Relaxed point defects in Bi17W3O34 (P1)

Each is one defect in a periodic cell, named by the atoms that it adds and removes. Nearby atoms may have rearranged, and its site needn't be the most stable one. Unless it was free, the lattice is the bulk crystal's, which may come from another functional.

One Bi vacancy (Bi33O68W6, net moment 1 μB), relaxed in r2SCAN+U:
107
Lattice="6.1906 9.5815 -0.0839 -7.0482 4.8376 8.7508 6.5861 9.6298 17.5303" pbc="T T T"
Bi 6.121 9.545 0.04
W 0.891 2.759 2.424
Bi 4.387 7.838 2.689
O 3.808 9.91 3.327
O 6.814 10.469 3.265
O -0.869 2.957 3.394
O 1.327 7.548 3.618
O 1.972 3.265 3.743
Bi -1.91 4.722 4.309
Bi 5.24 10.602 4.763
Bi 1.809 5.917 5.23
O -0.067 4.782 5.502
O -1.81 7.109 5.838
O 1.997 10.099 6.124
O 3.55 12.443 6.06
O 3.511 7.092 6.369
O 6.966 11.516 6.401
O 0.828 7.466 6.454
W 1.903 12.21 6.737
O -1.848 9.531 7.031
O 2.004 4.627 7.084
O -4.558 4.315 7.36
W -1.003 7.623 7.351
Bi 6.275 13.383 7.383
Bi 2.349 8.619 7.609
O -0.163 11.812 7.59
O -0.716 6.018 8.174
O 2.258 11.338 8.374
O 0.23 8.68 8.512
O -2.47 7.732 8.594
O 7.544 13.526 9.418
Bi -3.139 5.638 9.494
Bi -0.06 10.754 9.501
O 2.695 6.644 9.848
O -2.26 10.507 9.839
O -4.893 6.734 10.091
O 3.832 9.113 10.173
Bi 3.527 11.599 10.404
Bi 0.529 6.689 10.537
O 2.318 13.464 10.538
O -0.666 12.8 10.611
W 4.098 7.625 11.125
O 4.314 15.68 11.06
Bi 7.845 12.407 11.304
O 1.883 10.876 11.45
O -0.212 8.521 11.607
Bi -2.264 8.635 12.045
O 7.042 14.898 12.104
O 2.367 7.814 12.188
Bi 0.905 13.377 12.242
O 4.469 12.321 12.263
O 5.165 8.315 12.365
Bi 4.551 14.445 12.948
O -1.886 10.527 12.995
Bi 1.36 9.538 13.086
O 2.413 14.761 13.241
O -1.393 13.224 13.351
Bi 8.496 15.461 13.544
O 4.082 17.099 13.82
Bi 5.021 10.8 14.017
O 3.168 9.64 14.314
O 1.527 12.146 14.607
Bi 1.997 16.26 14.723
O 6.817 17.345 14.653
Bi -1.49 11.555 14.783
O 6.817 11.94 15.16
O 4.189 12.444 15.192
O 5.096 15.185 15.231
W 5.256 17.16 15.53
O -1.319 9.358 15.808
O 10.108 16.351 15.83
O 5.22 9.496 15.885
O 2.216 14.556 16.093
W 2.147 12.644 16.193
Bi 9.433 18.416 16.315
O 3.194 16.978 16.423
Bi 5.659 13.374 16.461
O 2.615 11.009 17.032
O 0.614 12.665 17.117
O 5.789 16.785 17.209
Bi 2.454 19.131 17.548
O 3.677 13.256 17.598
Bi 3.193 15.474 18.15
Bi 0.117 10.603 18.224
O 10.729 18.584 18.26
O 6.042 11.604 18.404
O -1.691 11.539 18.861
O 1.243 15.32 19.024
O 7.338 13.955 19.108
Bi 3.814 11.602 19.183
Bi 6.886 16.535 19.32
O 2.766 17.676 19.398
O 5.874 18.467 19.544
O 1.323 11.385 19.728
O 5.211 15.743 20.267
O 3.123 13.416 20.361
Bi 1.062 13.608 20.675
O 3.16 20.238 20.996
Bi 4.265 18.263 21.138
Bi 7.835 19.412 21.572
O 1.586 15.413 21.854
O 5.806 19.504 22.173
O 1.98 18.134 22.327
O 7.465 21.883 22.66
Bi 5.09 21.136 23.442
Bi 1.826 16.444 23.611
Bi 3.096 19.394 25.874

One O vacancy (Bi34O67W6, net moment 2 μB), relaxed in r2SCAN+U:
107
Lattice="6.1906 9.5815 -0.0839 -7.0482 4.8376 8.7508 6.5861 9.6298 17.5303" pbc="T T T"
Bi 6.116 9.489 0.054
W 0.793 2.816 2.286
Bi 4.271 7.598 2.495
O -0.894 3.033 3.255
O 1.942 3.372 3.499
O 1.268 7.532 3.647
O 4.013 9.473 3.589
Bi -1.899 4.688 4.343
Bi 5.271 10.613 4.798
Bi 1.794 5.913 5.276
O -0.056 4.701 5.561
O -1.734 7.037 5.771
O 3.544 12.406 5.997
O 1.854 10.104 6.116
O 3.534 7.081 6.367
O 0.899 7.432 6.505
W 1.922 12.231 6.767
O 6.962 11.551 7.117
O 1.998 4.572 7.155
O -1.617 9.598 7.182
W -1.055 7.678 7.278
O -4.462 4.338 7.394
Bi 2.412 8.581 7.591
O -0.083 11.878 7.598
Bi 6.19 13.569 7.591
O -2.711 7.723 8.343
O -0.633 6.15 8.445
O 2.382 11.373 8.361
O 0.337 8.5 8.759
Bi 9.434 14.314 8.875
Bi -3.202 5.81 9.464
O 2.627 6.822 9.546
Bi -0.096 10.693 9.551
O 7.41 13.915 9.598
O -2.249 10.403 9.825
O -5.097 6.709 9.879
O 4.033 9.189 10.157
Bi 0.534 6.877 10.259
Bi 3.518 11.702 10.436
O -0.739 12.756 10.631
O 2.305 13.534 10.63
W 4.109 7.638 11.037
O -2.219 6.636 11.151
O -0.255 8.757 11.479
O 1.909 10.902 11.472
Bi 7.641 12.568 11.476
O 2.416 7.843 11.972
Bi -2.264 8.71 12.04
O -0.175 15.332 12.055
O 5.275 8.101 12.273
O 4.515 12.435 12.324
Bi 0.939 13.414 12.283
Bi 4.537 14.597 12.838
O -1.702 11.075 12.85
Bi 1.431 9.503 13.048
O 2.538 14.617 13.314
Bi 8.445 15.13 13.312
Bi 5.107 10.811 13.941
O 4.18 17.225 13.889
O 3.299 9.583 14.166
O 1.589 11.837 14.472
O -1.041 13.726 14.661
Bi -1.438 11.628 14.843
Bi 1.878 16.297 14.765
O 6.814 17.299 14.822
O 6.841 12.165 14.91
O 5.081 15.01 14.955
O 4.191 12.3 15.196
W 5.222 17.072 15.588
O 5.313 9.504 15.814
O 10.297 16.396 15.776
O 1.629 14.385 15.926
W 2.227 12.468 15.998
O -1.265 9.173 16.216
Bi 9.502 18.398 16.201
Bi 5.653 13.437 16.344
O 3.183 16.673 16.416
O 0.521 12.452 16.982
Bi -0.287 14.523 17.006
O 2.652 10.939 17.154
O 5.709 16.253 17.178
O 3.602 13.28 17.498
Bi 0.101 10.613 18.212
O 10.703 18.559 18.182
O 5.906 11.565 18.348
Bi 3.182 15.474 18.371
O -1.805 11.517 18.613
O 1.091 14.963 18.66
O 7.236 13.967 18.887
Bi 3.786 11.673 19.033
Bi 6.853 16.474 19.259
O 2.56 17.491 19.345
O 5.707 18.332 19.449
O 1.087 11.592 19.805
O 3.084 13.566 20.274
O 5.236 15.731 20.319
Bi 1.033 13.575 20.723
O 3.091 20.084 20.736
Bi 4.305 18.172 21.078
Bi 7.893 19.348 21.584
O 1.766 15.962 21.674
O 5.828 19.383 22.091
O 7.486 21.981 22.65
O 2.389 18.559 23.352
Bi 5.207 21.106 23.433
Bi 1.852 16.506 23.662
Bi 3.03 19.43 25.714
